Relaxed structures: Fm-3m GeTe(111) on R-3m Bi2Te3(0001)

2 cells of GeTe(111) on 2 of Bi2Te3(0001), with [10-1] along [1-210]; the film is strained by +4.5% and +4.5% in the plane and −3.7% along its normal. The learned potential PET-MAD placed the film on the substrate, for up to three pairs of terminations. DFT then relaxed up to 6 Å on each side of the interface, with the rest of the substrate held and the rest of the film rigid, and the same atoms of each slab alone.

The interface (12 Bi, 14 Ge and 32 Te atoms), relaxed in r2SCAN+rVV10:
58
Lattice="4.3932 0 0 0 7.6092 0 0 0 67.2" pbc="T T F"
Te 0.007 0.005 6.836
Te 2.204 3.81 6.836
Bi 2.203 1.273 8.543
Bi 0.007 5.078 8.543
Te 0.003 2.54 10.608
Te 2.2 6.345 10.608
Bi 0 0 12.644
Bi 2.197 3.805 12.644
Te 2.197 1.268 14.363
Te 0 5.073 14.363
Te 0 2.536 17.376
Te 2.197 6.341 17.376
Bi 0 0 19.095
Bi 2.197 3.805 19.095
Te 2.197 1.268 21.133
Te 0 5.073 21.133
Bi 0 2.536 23.171
Bi 2.197 6.341 23.171
Te 0 0 24.89
Te 2.197 3.805 24.89
Te 2.197 1.268 27.903
Te 0 5.073 27.903
Bi 0 2.536 29.622
Bi 2.197 6.341 29.622
Te 2.197 3.794 31.679
Te 4.391 7.599 31.68
Bi 2.187 1.263 33.744
Bi 4.365 5.037 33.705
Te 4.386 2.526 35.463
Te 2.197 6.316 35.453
Ge 4.239 7.404 37.534
Te 4.294 5.038 38.825
Te 2.138 1.069 38.86
Ge 2.098 6.129 40.33
Ge 4.073 2.21 40.737
Te 2.1 3.622 42.199
Te 4.255 7.497 42.239
Ge 2.04 1.061 43.849
Ge 4.236 4.866 43.849
Te 4.236 2.33 45.502
Te 2.04 6.134 45.502
Ge 2.04 3.598 47.155
Ge 4.236 7.402 47.155
Te 2.04 1.061 48.808
Te 4.236 4.866 48.808
Ge 4.236 2.33 50.461
Ge 2.04 6.134 50.461
Te 2.04 3.598 52.115
Te 4.236 7.402 52.115
Ge 2.04 1.061 53.768
Ge 4.236 4.866 53.768
Te 4.242 2.211 55.408
Te 2.05 6.185 55.498
Ge 4.209 7.489 56.915
Ge 2.055 3.626 57.413
Te 2.069 1.118 58.903
Te 4.253 4.706 58.896
Ge 4.248 2.328 60.247

The strained slab of Fm-3m GeTe(111) alone (14 Ge and 14 Te atoms), relaxed in r2SCAN+rVV10:
28
Lattice="4.3932 0 0 0 7.6092 0 0 0 36" pbc="T T F"
Ge 4.294 7.41 6.703
Te 2.152 1.053 7.996
Te 4.283 5.066 7.998
Ge 2.11 6.136 9.504
Ge 4.081 2.23 9.934
Te 2.087 3.634 11.369
Te 4.237 7.5 11.398
Ge 2.032 1.069 13.036
Ge 4.228 4.874 13.036
Te 4.228 2.337 14.689
Te 2.032 6.142 14.689
Ge 2.032 3.606 16.342
Ge 4.228 7.41 16.342
Te 2.032 1.069 17.995
Te 4.228 4.874 17.995
Ge 4.228 2.337 19.648
Ge 2.032 6.142 19.648
Te 2.032 3.606 21.302
Te 4.228 7.41 21.302
Ge 2.032 1.069 22.955
Ge 4.228 4.874 22.955
Te 4.234 2.219 24.595
Te 2.042 6.193 24.686
Ge 4.201 7.497 26.102
Ge 2.047 3.633 26.6
Te 2.061 1.125 28.09
Te 4.245 4.714 28.083
Ge 4.24 2.336 29.434
